Relaxed point defects in ZrSn2S4 (Pbam)

Each is one defect in a periodic cell, named by the atoms that it adds and removes. Nearby atoms may have rearranged, and its site needn't be the most stable one. Unless it was free, the lattice is the bulk crystal's, which may come from another functional.

One S vacancy (S31Sn16Zr8, charge +2), loosely relaxed in r2SCAN+rVV10:
55
Lattice="8.5006 0 7.6083 -8.5006 0 7.6083 0 -11.2744 7.6083" pbc="T T T"
S -1.405 -0.694 1.898
S 0.96 -2.335 3.816
Zr -0.268 -0.134 4.125
S 2.65 -4.961 5.732
Sn -1.508 -3.562 5.749
Sn 2.79 -2.248 5.722
S -1.763 -0.727 5.893
S -0.92 -8.99 7.641
S -3.331 -3.297 7.637
S 5.284 -3.284 7.601
S 1.006 -2.354 7.629
Sn -2.771 -9.089 9.504
Sn 1.503 -7.176 9.512
S -2.663 -6.378 9.502
S -5.927 -4.979 9.512
S 2.731 -4.836 9.513
Sn -1.502 -3.448 9.501
Sn 7.119 -3.423 9.501
Sn -5.683 -2.384 9.512
Sn 2.769 -2.039 9.511
S -1.611 -0.725 9.502
S 3.218 -7.976 11.331
S -0.936 -8.995 11.377
Zr -4.269 -5.674 11.408
Zr 4.323 -5.66 11.425
S -3.31 -3.302 11.378
S 5.299 -3.289 11.41
S 0.99 -2.36 11.385
S -5.239 -8.022 11.452
S -1.76 -0.729 13.13
S 1.536 -10.6 13.27
Sn -2.708 -9.004 13.324
Sn 5.794 -9.004 13.309
Sn 1.44 -7.87 13.266
S -2.578 -6.302 13.285
S 5.922 -6.301 13.348
S 2.649 -4.961 13.274
Sn -1.506 -3.572 13.272
Sn 2.79 -2.249 13.284
Sn -7.057 -7.87 13.35
Zr -0.261 -0.129 14.892
S -0.889 -8.877 15.224
S 3.243 -8.017 15.172
Zr -4.187 -5.654 15.199
Zr 4.219 -5.669 15.214
S 0.98 -2.325 15.201
Zr 0.032 -11.265 15.302
S -5.295 -7.971 15.293
S 1.663 -10.557 17.12
Sn -2.734 -9.006 17.112
Sn 1.474 -7.823 17.121
S -2.581 -6.337 17.112
Zr 0.023 -11.269 18.928
S -0.905 -8.882 19.008
S 1.536 -10.599 20.95

One Zr vacancy (S32Sn16Zr7, charge -4), relaxed in r2SCAN+rVV10:
55
Lattice="8.5006 0 7.6083 -8.5006 0 7.6083 0 -11.2744 7.6083" pbc="T T T"
S -1.791 -0.574 2.144
S 0.901 -2.416 3.801
S 2.628 -4.965 5.71
Sn -1.596 -3.349 5.701
Sn 2.778 -2.3 5.678
S -1.617 -0.686 5.752
S -0.678 -8.763 7.607
Zr -4.241 -5.639 7.608
S -3.355 -3.232 7.607
S 5.164 -3.237 7.606
S 0.978 -2.389 7.608
Zr -0.004 -0.006 7.609
Sn -2.489 -9.096 9.382
Sn -6.014 -2.167 9.368
Sn 1.492 -8.178 9.509
S -2.599 -6.252 9.499
S 5.873 -6.307 9.52
S -5.901 -5.021 9.481
S 2.628 -4.965 9.505
Sn -1.594 -3.346 9.512
Sn 7.016 -3.093 9.515
Sn 2.778 -2.297 9.538
S -1.619 -0.685 9.463
S 1.804 -10.698 9.748
Zr 0.007 -11.269 11.369
S -0.874 -8.847 11.411
S -5.108 -8.019 11.36
Zr -4.258 -5.627 11.355
S -3.42 -3.237 11.358
S 0.902 -2.417 11.415
S 3.391 -8.019 11.464
Zr 4.242 -5.627 11.469
S 5.08 -3.237 11.464
S -1.788 -0.573 13.071
Sn -2.776 -8.974 13.274
Sn -7.01 -8.179 13.315
Sn 1.597 -7.927 13.328
S -2.628 -6.307 13.305
S 5.9 -6.252 13.325
S 2.599 -5.02 13.342
Sn -1.486 -3.094 13.307
S 1.621 -10.588 13.371
Sn 6.013 -9.102 13.44
Sn 2.488 -2.175 13.457
S -1.003 -8.897 15.216
S -5.134 -8.045 15.217
S 3.389 -8.047 15.215
Zr -4.241 -5.641 15.217
S 0.651 -2.52 15.217
S 1.622 -10.588 17.061
Sn 1.601 -7.923 17.103
Sn -2.776 -8.971 17.158
S -0.872 -8.847 19.022
Zr 0.009 -11.269 19.062
S 1.805 -10.698 20.684

One Sn vacancy (S32Sn15Zr8, charge -2), loosely relaxed in r2SCAN+rVV10:
55
Lattice="8.5006 0 7.6083 -8.5006 0 7.6083 0 -11.2744 7.6083" pbc="T T T"
S 0.914 -2.417 3.823
S 2.614 -4.974 5.725
Sn -1.502 -3.348 5.723
Sn 2.745 -2.281 5.708
S -1.6 -0.7 5.703
Zr 0.053 -11.24 7.649
S -0.909 -8.884 7.628
S -3.332 -3.255 7.611
S 5.203 -3.3 7.593
S 0.984 -2.345 7.627
S 1.672 -10.743 9.51
Sn -2.692 -9.02 9.504
S -2.643 -6.312 9.505
S -5.894 -4.962 9.511
S 2.652 -4.929 9.511
Sn -1.524 -3.376 9.504
Sn 6.985 -3.373 9.506
Sn 2.849 -2.312 9.51
Sn -5.841 -2.125 9.511
S -1.612 -0.704 9.505
S 6.892 -0.695 9.506
Zr 0.049 -11.245 11.372
S -0.915 -8.888 11.385
S 3.427 -8.071 11.393
S -5.235 -7.998 11.412
Zr 4.225 -5.743 11.402
Zr -4.283 -5.643 11.389
S -3.318 -3.26 11.405
S 5.215 -3.306 11.426
S 0.968 -2.352 11.386
Sn 1.555 -7.921 13.153
S -6.864 -10.595 13.307
S 1.64 -10.597 13.314
Sn -2.81 -8.95 13.297
Sn 5.686 -8.951 13.331
S -2.613 -6.297 13.27
S 2.612 -4.975 13.285
Sn -1.5 -3.348 13.301
Sn 2.741 -2.283 13.3
S -1.603 -0.701 13.317
S 5.886 -6.298 13.359
Sn -6.941 -7.916 13.465
Zr -0.013 -11.244 15.208
S -0.976 -8.89 15.194
S -5.084 -8.064 15.233
S 3.253 -7.993 15.211
Zr -4.28 -5.738 15.219
Zr 4.21 -5.638 15.23
S 0.924 -2.412 15.194
S 1.57 -10.525 17.12
Sn -2.841 -8.967 17.114
Sn 1.452 -7.861 17.119
S -2.587 -6.314 17.114
Zr -0.019 -11.249 19.032
S -0.988 -8.895 19.039

One interstitial S atom (S33Sn16Zr8, charge -2), loosely relaxed in r2SCAN+rVV10:
57
Lattice="8.5006 0 7.6083 -8.5006 0 7.6083 0 -11.2744 7.6083" pbc="T T T"
S -1.566 -0.55 1.984
S 1.272 -2.236 3.75
S -1.578 -0.758 5.288
Sn -1.17 -3.309 5.678
Sn 3.012 -2.395 5.69
S 2.62 -4.976 5.882
S -1.133 -8.972 7.611
Zr -4.06 -5.774 7.613
S -2.95 -3.412 7.608
S 5.445 -3.216 7.607
S 0.47 -2.422 7.614
Zr -0.706 -0.051 7.615
Zr 8.431 -0.099 7.613
S 2.62 -4.974 9.337
S 1.738 -10.598 9.362
S -5.829 -5.015 9.378
Sn -5.486 -2.423 9.402
Sn 1.266 -8.015 9.49
Sn -1.122 -3.298 9.506
Sn 2.964 -2.385 9.48
Sn -2.944 -8.827 9.557
Sn 7.186 -3.167 9.562
S -2.579 -6.25 9.654
S 5.928 -6.114 9.657
S -1.583 -0.762 9.938
Zr 4.141 -5.529 11.332
Zr 0.269 -11.109 11.4
S -0.508 -8.688 11.368
S -5.441 -7.878 11.398
S 3.059 -7.875 11.428
S -3.702 -3.07 11.448
S 4.809 -3.074 11.381
Zr -4.362 -5.532 11.5
S 1.274 -2.236 11.458
S 5.923 -6.25 13.176
S -2.571 -6.109 13.171
Sn -1.343 -3.177 13.237
S -1.566 -0.551 13.238
Sn 5.571 -8.831 13.269
Sn 1.219 -8.066 13.332
Sn -7.239 -8.018 13.336
S 2.672 -5.013 13.45
Sn 3.056 -2.431 13.383
S -6.765 -10.599 13.465
S 1.471 -10.645 13.537
Sn -3.211 -9.353 13.477
S -3.404 -11.244 15.222
S -1.165 -8.838 15.217
S 3.753 -8.193 15.22
S -4.764 -8.05 15.216
Zr -3.952 -5.636 15.221
S 0.592 -2.531 15.219
S 1.469 -10.647 16.901
Sn -3.213 -9.343 16.961
Sn 1.232 -8.063 17.095
Zr 0.264 -11.109 19.04
S -0.511 -8.686 19.065

One interstitial Zr atom (S32Sn16Zr9, charge +4), loosely relaxed in r2SCAN+rVV10:
57
Lattice="8.5006 0 7.6083 -8.5006 0 7.6083 0 -11.2744 7.6083" pbc="T T T"
Zr -0.016 -0.041 3.775
S 0.785 -2.436 3.868
Sn 2.75 -2.344 5.693
Sn -1.641 -3.497 5.786
S -1.719 -0.573 5.858
S -0.834 -8.872 7.606
S 5.167 -3.292 7.607
S -3.519 -3.205 7.608
S 0.957 -2.435 7.608
Zr 0.234 -0.062 7.607
Zr 8.43 -0.054 7.608
Sn -2.709 -9.041 9.366
Sn 1.718 -8.014 9.447
Sn -1.64 -3.499 9.429
S -1.719 -0.574 9.356
S 1.622 -10.708 9.518
S -2.641 -6.25 9.469
S 2.637 -5.1 9.468
S -5.984 -5.045 9.549
Sn -5.894 -2.325 9.543
Sn 2.751 -2.344 9.522
S 6.81 -0.641 9.53
S 6.004 -6.169 9.572
Sn 7.032 -3.315 9.554
S -0.844 -8.829 11.243
S 0.785 -2.437 11.347
S -5.027 -8.068 11.435
S 3.474 -8.069 11.388
Zr -4.261 -5.549 11.359
S -3.354 -3.201 11.377
S 5.146 -3.2 11.447
Zr -0.016 -0.042 11.439
Zr 4.241 -5.549 11.464
Sn -2.719 -8.615 12.86
S 1.637 -10.629 13.264
Sn 1.554 -7.895 13.279
S -2.498 -6.17 13.25
S 2.517 -5.047 13.275
Sn -1.468 -3.318 13.27
Sn 2.606 -2.325 13.28
S -1.689 -0.642 13.294
Sn -6.783 -8.013 13.376
S 5.859 -6.249 13.355
S -5.865 -5.101 13.356
Sn 5.791 -9.043 13.454
Zr -2.938 -10.337 15.216
S -0.994 -8.918 15.215
S -4.757 -8.34 15.216
S 3.285 -8.044 15.215
Zr -4.175 -5.604 15.216
Zr 4.167 -5.614 15.216
S 0.807 -2.463 15.216
S 1.637 -10.629 17.166
Sn 1.553 -7.895 17.152
Sn -2.718 -8.614 17.568
S -0.845 -8.829 19.187
S 1.621 -10.709 20.914

One interstitial Zr atom (S32Sn16Zr9, charge +3, atomic moments summing to 0.6 μB), loosely relaxed in r2SCAN+rVV10:
57
Lattice="8.5006 0 7.6083 -8.5006 0 7.6083 0 -11.2744 7.6083" pbc="T T T"
Zr 0.008 -0.025 3.786
S 0.788 -2.433 3.856
Sn 2.72 -2.313 5.722
Sn -1.607 -3.48 5.76
S -1.722 -0.6 5.8
S -0.886 -8.887 7.607
S 5.138 -3.287 7.607
S -3.481 -3.214 7.607
S 0.927 -2.384 7.607
Zr 8.445 -0.058 7.607
Sn -2.713 -9.015 9.416
Sn 1.688 -8.016 9.436
S -1.722 -0.599 9.416
S 1.639 -10.696 9.497
S -2.639 -6.251 9.495
S 2.629 -5.086 9.459
S -5.97 -5.043 9.519
Sn -1.609 -3.481 9.454
Sn 7.014 -3.287 9.538
Sn -5.883 -2.338 9.546
Sn 2.721 -2.314 9.492
S 6.822 -0.625 9.53
S 5.979 -6.176 9.576
S -0.79 -8.828 11.296
S -5.08 -8.049 11.436
S 3.421 -8.049 11.387
Zr -4.284 -5.554 11.368
S -3.354 -3.207 11.38
S 5.147 -3.207 11.443
S 0.788 -2.433 11.358
Zr 0.01 -0.025 11.428
Zr 4.216 -5.554 11.456
Sn -2.721 -8.64 12.904
S -2.521 -6.176 13.247
S 1.671 -10.661 13.258
Sn 1.564 -7.98 13.303
S 5.863 -6.251 13.328
S 2.529 -5.042 13.303
Sn -1.487 -3.285 13.285
Sn 2.617 -2.338 13.277
S -1.679 -0.623 13.292
Sn 5.788 -9.015 13.408
Sn -6.813 -8.014 13.387
S -5.871 -5.086 13.364
Zr 0.12 -11.224 15.216
Zr -2.939 -10.453 15.216
S -1 -8.891 15.216
S -4.763 -8.313 15.216
S 3.39 -8.073 15.216
Zr -4.19 -5.631 15.215
Zr 4.198 -5.632 15.214
S 0.83 -2.455 15.216
Sn 1.563 -7.98 17.129
S 1.672 -10.66 17.173
Sn -2.721 -8.639 17.527
S -0.79 -8.827 19.136
S 1.639 -10.695 20.935

One interstitial Sn atom (S32Sn17Zr8, charge +2), loosely relaxed in r2SCAN+rVV10:
57
Lattice="8.5006 0 7.6083 -8.5006 0 7.6083 0 -11.2744 7.6083" pbc="T T T"
Zr -0.09 -0.025 3.725
S 0.653 -2.454 3.786
Sn -1.323 -3.446 5.749
Sn 2.951 -2.359 5.678
S -1.541 -0.719 5.872
Zr 0.074 -11.141 7.606
S -0.665 -8.739 7.608
Zr 4.084 -5.477 7.607
S -3.447 -3.171 7.608
S 4.903 -3.102 7.607
S 1.226 -2.263 7.607
Sn -3.526 -0.415 7.61
S -1.54 -0.72 9.343
Sn -2.847 -8.901 9.445
S -2.612 -6.258 9.386
S 6.852 -0.61 9.405
Sn -1.324 -3.447 9.469
Sn 7.157 -3.237 9.467
Sn 2.951 -2.359 9.536
S 1.618 -10.589 9.604
Sn 1.396 -7.931 9.581
S -5.881 -4.993 9.623
S 2.62 -4.983 9.646
Sn -5.768 -2.389 9.648
S 3.658 -8.122 11.346
Zr -4.092 -5.711 11.415
Zr 4.41 -5.711 11.407
S -3.048 -3.341 11.391
S 5.453 -3.341 11.434
S 0.653 -2.454 11.429
S -1.171 -8.975 11.452
S -4.844 -8.122 11.477
Zr -0.089 -0.024 11.49
S 1.676 -10.624 13.155
Sn -7.101 -7.929 13.239
S -5.881 -4.984 13.177
S 2.62 -4.992 13.198
Sn 2.733 -2.389 13.175
Sn -2.945 -8.756 13.335
Sn 1.306 -8.012 13.305
Sn 5.654 -8.901 13.378
S 5.889 -6.258 13.436
Sn -1.343 -3.238 13.359
S -1.649 -0.61 13.417
S -2.591 -6.216 13.455
Zr 0.309 -11.131 15.215
S -0.543 -8.744 15.214
S -5.419 -7.877 15.215
S 3.107 -7.905 15.214
Zr 4.103 -5.578 15.214
S 1.136 -2.254 15.216
S -2.59 -6.216 16.977
Sn -2.952 -8.755 17.098
Sn 1.311 -8.012 17.127
S 1.677 -10.625 17.275
S -1.172 -8.975 18.978
S 1.618 -10.588 20.827

S in place of one Zr atom (S33Sn16Zr7, charge -2), loosely relaxed in r2SCAN+rVV10:
56
Lattice="8.5006 0 7.6083 -8.5006 0 7.6083 0 -11.2744 7.6083" pbc="T T T"
S 0.465 -2.488 3.682
Zr -0.437 -0.116 3.779
Sn 2.859 -2.496 5.651
Sn -1.569 -3.361 5.799
S -1.72 -0.64 5.882
Zr 4.087 -5.541 7.546
S 4.742 -3.1 7.494
S -3.61 -3.176 7.62
S 1.096 -2.35 7.573
S -0.418 -8.842 7.663
S 0.463 -10.724 8.011
S -2.539 -6.255 9.346
Sn -1.482 -3.223 9.416
S -1.588 -0.611 9.355
Sn -2.849 -8.963 9.486
Sn 6.997 -2.918 9.496
S -5.845 -5.112 9.59
S 2.666 -5.036 9.63
Sn -5.864 -2.447 9.554
Sn 2.735 -2.284 9.591
Sn 1.647 -7.744 9.735
S 1.509 -10.549 9.805
S 6.174 -0.509 9.855
Zr -4.034 -5.743 11.333
S -1.126 -8.897 11.435
S -4.747 -8.159 11.353
S 3.742 -8.206 11.373
S 5.294 -3.378 11.45
S -3.144 -3.339 11.392
S 0.647 -2.523 11.412
Zr -0.058 -0.069 11.4
Zr 4.471 -5.763 11.454
S 1.579 -10.715 13.106
S -5.903 -5.106 13.13
Sn -7.072 -8.226 13.214
S 2.674 -5.088 13.181
S -1.745 -0.552 13.192
Sn 1.388 -8.118 13.311
Sn 2.659 -2.291 13.314
Sn 5.895 -9.254 13.426
Sn -2.778 -8.887 13.412
S 5.983 -6.301 13.44
S -2.599 -6.22 13.429
Sn -1.493 -3.117 13.416
Zr 0.138 -11.206 15.144
S -0.545 -8.746 15.163
S -5.349 -7.961 15.249
S 3.202 -8.008 15.177
Zr 4.177 -5.595 15.152
S 1.045 -2.411 15.235
S 1.728 -10.712 17.04
S -2.575 -6.188 16.967
Sn -2.842 -8.786 17.066
Sn 1.584 -8.088 17.181
S -1.043 -8.928 19.005
S 1.866 -10.698 20.407

S in place of one Zr atom (S33Sn16Zr7, charge -1, atomic moments summing to 0.7 μB), loosely relaxed in r2SCAN+rVV10:
56
Lattice="8.5006 0 7.6083 -8.5006 0 7.6083 0 -11.2744 7.6083" pbc="T T T"
S 0.487 -2.52 3.738
Zr -0.417 -0.154 3.858
Sn 2.844 -2.481 5.655
Sn -1.588 -3.364 5.795
S -1.747 -0.627 5.908
S 4.754 -3.1 7.523
Zr 4.117 -5.532 7.564
S -3.628 -3.19 7.636
S 1.083 -2.363 7.585
S -0.504 -8.807 7.67
S 0.319 -10.687 7.908
S -2.558 -6.269 9.372
Sn -1.502 -3.236 9.42
S -1.596 -0.61 9.364
Sn -2.798 -8.96 9.508
Sn 7.043 -2.998 9.498
Sn -5.877 -2.451 9.541
S 1.429 -10.585 9.643
S -5.866 -5.121 9.59
S 2.655 -5.051 9.63
Sn 2.729 -2.297 9.59
Sn 1.666 -7.731 9.696
S 6.343 -0.523 9.759
S -1.081 -8.912 11.443
S -4.801 -8.155 11.38
S 3.718 -8.205 11.368
Zr -4.051 -5.715 11.361
S 5.274 -3.355 11.439
S -3.175 -3.326 11.391
S 0.635 -2.516 11.421
Zr -0.086 -0.073 11.419
Zr 4.459 -5.745 11.456
S 1.567 -10.73 13.102
Sn -6.931 -8.182 13.167
S -5.898 -5.108 13.155
S 2.649 -5.112 13.198
S -1.792 -0.524 13.164
Sn 5.854 -9.172 13.342
Sn 1.459 -8.113 13.288
Sn 2.641 -2.349 13.327
Sn -2.727 -8.861 13.425
S 5.978 -6.281 13.436
S -2.583 -6.199 13.425
Sn -1.5 -3.099 13.404
Zr 0.148 -11.23 15.191
S -0.54 -8.763 15.169
S -5.301 -7.98 15.237
S 3.249 -8.044 15.18
Zr 4.165 -5.603 15.167
S 1.003 -2.393 15.242
Sn -2.756 -8.796 17.043
S -2.566 -6.183 16.987
S 1.717 -10.714 17.093
Sn 1.579 -8.067 17.14
S -0.991 -8.894 18.997
S 1.83 -10.711 20.511

Zr in place of one S atom (S31Sn16Zr9, charge +2), relaxed in r2SCAN+rVV10:
56
Lattice="8.5006 0 7.6083 -8.5006 0 7.6083 0 -11.2744 7.6083" pbc="T T T"
S -1.643 -0.486 1.831
S 0.427 -2.401 3.891
S 2.552 -5.038 5.717
Sn 2.786 -2.411 5.734
Sn -1.596 -3.151 5.894
S -1.864 -0.428 5.935
Zr -5.382 -0.682 7.444
Zr 4.212 -5.234 7.64
S 4.761 -2.897 7.643
S -3.869 -2.845 7.614
S 0.98 -2.219 7.62
S -0.123 -8.907 8.025
S -2.698 -6.033 9.363
Sn -1.576 -3.077 9.441
S -1.744 -0.396 9.435
Sn 1.763 -10.054 9.523
Sn -2.981 -8.647 9.475
Sn 2.762 -2.456 9.475
S 2.584 -5.1 9.558
Sn 7.21 -3.101 9.555
S -6.015 -4.884 9.712
Sn -5.802 -2.254 10.07
S -1.145 -8.819 11.392
S -4.793 -8.109 11.378
Zr -4.193 -5.673 11.431
Zr 4.393 -5.724 11.41
S 5.327 -3.261 11.424
S -3.259 -3.221 11.426
S 0.409 -2.479 11.369
Zr -0.377 -11.24 11.64
S 3.939 -8.206 11.564
Sn 2.871 -2.509 12.581
S 2.52 -4.983 13.113
S 1.538 -10.645 13.19
Sn 1.291 -8.014 13.168
Sn -1.387 -3.169 13.238
S -1.85 -0.499 13.24
Sn -2.83 -8.721 13.328
S -2.653 -6.1 13.44
Sn 5.656 -8.572 13.514
Sn -7.239 -8.251 13.547
S 5.862 -5.966 13.536
Zr -0.15 -0.093 15.022
S -0.548 -8.595 15.187
S 3.084 -7.755 15.172
Zr 0.087 -11.044 15.31
Zr 3.929 -5.383 15.266
S 1.128 -2.253 15.286
S -4.886 -9.457 15.587
S -2.612 -6.123 16.997
S 1.651 -10.581 17.214
Sn -2.725 -8.764 17.234
Sn 1.332 -7.94 17.157
Zr -0.14 -11.237 19.028
S -0.757 -8.729 19.366
S 1.696 -10.831 20.796

Zr in place of one S atom (S31Sn16Zr9, charge +4), loosely relaxed in r2SCAN+rVV10:
56
Lattice="8.5006 0 7.6083 -8.5006 0 7.6083 0 -11.2744 7.6083" pbc="T T T"
Zr -0.022 -0.053 3.797
S 1.027 -2.372 4.01
S 2.482 -4.905 5.834
Sn -1.633 -3.313 5.837
Sn 2.811 -1.684 5.834
S -1.608 -0.712 5.783
S -0.841 -8.931 7.607
Zr 1.133 -4.105 7.609
S 5.287 -3.312 7.61
S -3.501 -3.207 7.609
S -2.613 -6.331 9.406
S 2.483 -4.904 9.382
Sn -1.631 -3.312 9.381
Sn 2.81 -1.686 9.385
S -1.608 -0.711 9.434
Sn -2.7 -9.18 9.474
Sn 1.475 -8.031 9.517
S 5.823 -6.308 9.544
Sn 7.091 -3.449 9.511
S 6.906 -0.733 9.513
S 1.657 -10.667 9.551
S -5.914 -5.008 9.581
Sn -5.753 -2.201 9.588
Zr -4.121 -5.731 11.235
S 1.026 -2.373 11.209
S -1.002 -8.95 11.424
S -5.139 -8.033 11.421
S 3.36 -8.032 11.404
S -3.218 -3.297 11.353
Zr -0.023 -0.054 11.42
S 5.281 -3.296 11.473
Zr 4.379 -5.73 11.596
S 2.58 -5.005 13.239
Sn 2.748 -2.198 13.236
Sn -2.886 -9.042 13.278
Sn -7.026 -8.03 13.306
Sn 1.513 -7.734 13.276
S -2.674 -6.311 13.283
Sn -1.41 -3.451 13.317
S -1.596 -0.734 13.313
S 1.584 -10.574 13.365
Sn 5.796 -9.183 13.351
S 5.894 -6.334 13.416
Zr -0.14 -10.981 15.216
S -0.982 -8.745 15.217
S -5.214 -8.024 15.216
S 3.221 -8.018 15.216
Zr -4.147 -5.683 15.215
Zr 4.107 -5.66 15.21
S 0.996 -2.431 15.216
Zr 0.042 -0.068 15.216
S 1.583 -10.575 17.069
Sn -2.887 -9.038 17.157
Sn 1.516 -7.738 17.158
S -1.004 -8.95 19.012
S 1.656 -10.666 20.881

Zr in place of one S atom (S31Sn16Zr9, charge -2), loosely relaxed in r2SCAN+rVV10:
56
Lattice="8.5006 0 7.6083 -8.5006 0 7.6083 0 -11.2744 7.6083" pbc="T T T"
S 1.039 -2.339 3.763
Zr -0.026 -0.045 3.751
S 2.55 -4.805 5.727
Sn 2.723 -1.71 5.738
S -1.61 -0.759 5.66
Sn -1.187 -3.237 5.941
S -1.159 -9.006 7.609
Zr -4.212 -5.68 7.608
Zr 4.186 -5.504 7.609
Zr 1.257 -3.709 7.609
S -3.184 -3.34 7.61
S 5.382 -3.285 7.61
Zr 0.124 -0.473 7.609
Zr 8.454 -0.049 7.608
Sn -1.186 -3.237 9.278
S 1.559 -10.518 9.483
Sn 1.359 -7.885 9.466
S -5.844 -4.902 9.491
S 2.548 -4.807 9.49
Sn 7.137 -3.521 9.534
Sn -5.632 -2.255 9.537
Sn 2.726 -1.709 9.474
S 6.909 -0.817 9.506
Sn -2.892 -9.037 9.576
S -2.709 -6.442 9.571
S -1.611 -0.76 9.557
Zr 4.22 -5.587 11.331
S -3.03 -3.418 11.318
S -0.999 -8.95 11.43
S -5.407 -7.92 11.423
S 3.093 -7.922 11.403
Zr -4.278 -5.587 11.495
S 5.467 -3.417 11.508
S 1.043 -2.338 11.452
Zr -0.024 -0.046 11.463
Sn 5.609 -9.035 13.249
S -6.941 -10.517 13.34
Sn -2.818 -9.042 13.349
Sn 1.385 -7.821 13.344
S 5.793 -6.44 13.254
S 2.655 -4.902 13.335
Sn -1.363 -3.519 13.295
Sn 2.873 -2.257 13.288
S -1.591 -0.816 13.316
S 1.531 -10.577 13.356
Sn -7.143 -7.885 13.359
S -2.68 -6.401 13.359
S -1.047 -9.206 15.217
S 3.237 -8.024 15.215
S -5.296 -7.932 15.216
S 1.066 -2.337 15.216
S 1.532 -10.576 17.076
Sn -2.818 -9.04 17.086
Sn 1.39 -7.818 17.088
S -2.682 -6.399 17.076
S -0.999 -8.951 19.003

Zr in place of one S atom (S31Sn16Zr9, charge -4), loosely relaxed in r2SCAN+rVV10:
56
Lattice="8.5006 0 7.6083 -8.5006 0 7.6083 0 -11.2744 7.6083" pbc="T T T"
S -1.54 -0.761 2.032
S 1.185 -2.34 3.715
Sn 3 -2.299 5.632
S -1.409 -0.726 5.647
Sn -1.363 -3.306 5.696
S 2.669 -4.883 5.763
S -3.109 -3.384 7.616
S 5.477 -3.305 7.588
S 1.063 -2.379 7.626
Zr 0.119 -0.061 7.606
S -1.419 -9.192 7.677
Zr -4.244 -5.715 7.674
Zr 8.494 -0.096 7.668
Sn 0.569 -8.295 9.231
S -5.9 -5.099 9.431
S 2.727 -4.897 9.472
S -2.698 -6.473 9.57
Sn 7.166 -3.351 9.601
Sn -1.446 -3.284 9.625
Sn 2.962 -2.292 9.555
Sn -5.971 -1.165 9.611
S -1.452 -0.682 9.571
Sn -3.134 -9.118 9.678
Zr 0.257 -11.173 11.262
S 3.282 -8.034 11.299
S -1.045 -8.968 11.392
Zr 4.237 -5.682 11.385
Zr -4.362 -5.582 11.363
S -3.419 -3.251 11.353
S 5.184 -3.297 11.49
S 1.228 -2.284 11.502
S -5.392 -7.936 11.575
Sn 5.417 -8.958 13.138
Sn 1.5 -7.949 13.182
S -2.598 -6.345 13.219
S -1.549 -0.753 13.199
S 1.732 -10.552 13.317
S 5.877 -6.411 13.301
S 2.651 -5.03 13.341
Sn -1.216 -3.339 13.26
Sn -2.904 -8.96 13.397
S -6.73 -10.531 13.495
Sn -7.313 -7.91 13.58
Sn 2.783 -2.376 13.705
S -5.064 -7.847 15.092
S 0.625 -2.643 15.138
S -0.958 -8.954 15.197
S 3.339 -8.09 15.181
Zr -4.096 -5.601 15.2
Zr -5.867 -10.053 15.89
S 1.71 -10.543 17.123
Sn -2.733 -9.125 17.062
Sn 1.474 -7.894 17.139
S -2.601 -6.419 17.142
S -0.945 -8.919 19.036
Zr 0.194 -11.218 19.182

Zr in place of one S atom (S31Sn16Zr9, charge +3, atomic moments summing to 0.6 μB), loosely relaxed in r2SCAN+rVV10:
56
Lattice="8.5006 0 7.6083 -8.5006 0 7.6083 0 -11.2744 7.6083" pbc="T T T"
S -1.625 -0.499 1.834
S 0.446 -2.407 3.877
S 2.557 -5.055 5.719
Sn 2.779 -2.413 5.733
Sn -1.614 -3.185 5.882
S -1.878 -0.446 5.945
Zr -5.33 -0.561 7.412
Zr 4.194 -5.245 7.649
S 4.751 -2.91 7.637
S -3.875 -2.84 7.611
S 1.024 -2.229 7.628
S -0.161 -8.895 7.989
S -2.696 -6.052 9.368
Sn -1.586 -3.123 9.426
S -1.718 -0.428 9.419
Sn 1.723 -9.911 9.514
Sn -3.005 -8.676 9.486
Sn 2.785 -2.449 9.478
S 2.588 -5.104 9.579
Sn 7.186 -3.129 9.572
S -5.991 -4.867 9.721
Sn -5.831 -2.273 9.98
S -1.15 -8.836 11.387
S -4.811 -8.11 11.404
Zr 4.402 -5.737 11.388
S 5.294 -3.252 11.438
S -3.226 -3.232 11.418
S 0.458 -2.476 11.39
Zr -4.178 -5.69 11.459
S 3.929 -8.209 11.561
Zr -0.396 -11.245 11.662
Sn 2.776 -2.583 12.733
S 2.507 -5.037 13.128
S 1.545 -10.662 13.17
Sn 1.288 -8.027 13.166
S -1.834 -0.495 13.226
Sn -2.823 -8.716 13.331
Sn -1.387 -3.175 13.25
Sn 5.637 -8.585 13.515
Sn -7.223 -8.218 13.52
S -2.631 -6.095 13.464
S 5.865 -5.964 13.535
Zr -0.162 -0.079 15.026
S -0.54 -8.603 15.184
S 3.079 -7.763 15.181
Zr 0.112 -11.044 15.307
Zr 3.954 -5.409 15.272
S 1.178 -2.21 15.261
S -4.93 -9.346 15.561
S -2.588 -6.126 16.997
S 1.66 -10.567 17.215
Sn -2.711 -8.756 17.245
Sn 1.311 -7.93 17.158
Zr -0.143 -11.231 19.008
S -0.77 -8.739 19.349
S 1.693 -10.807 20.783
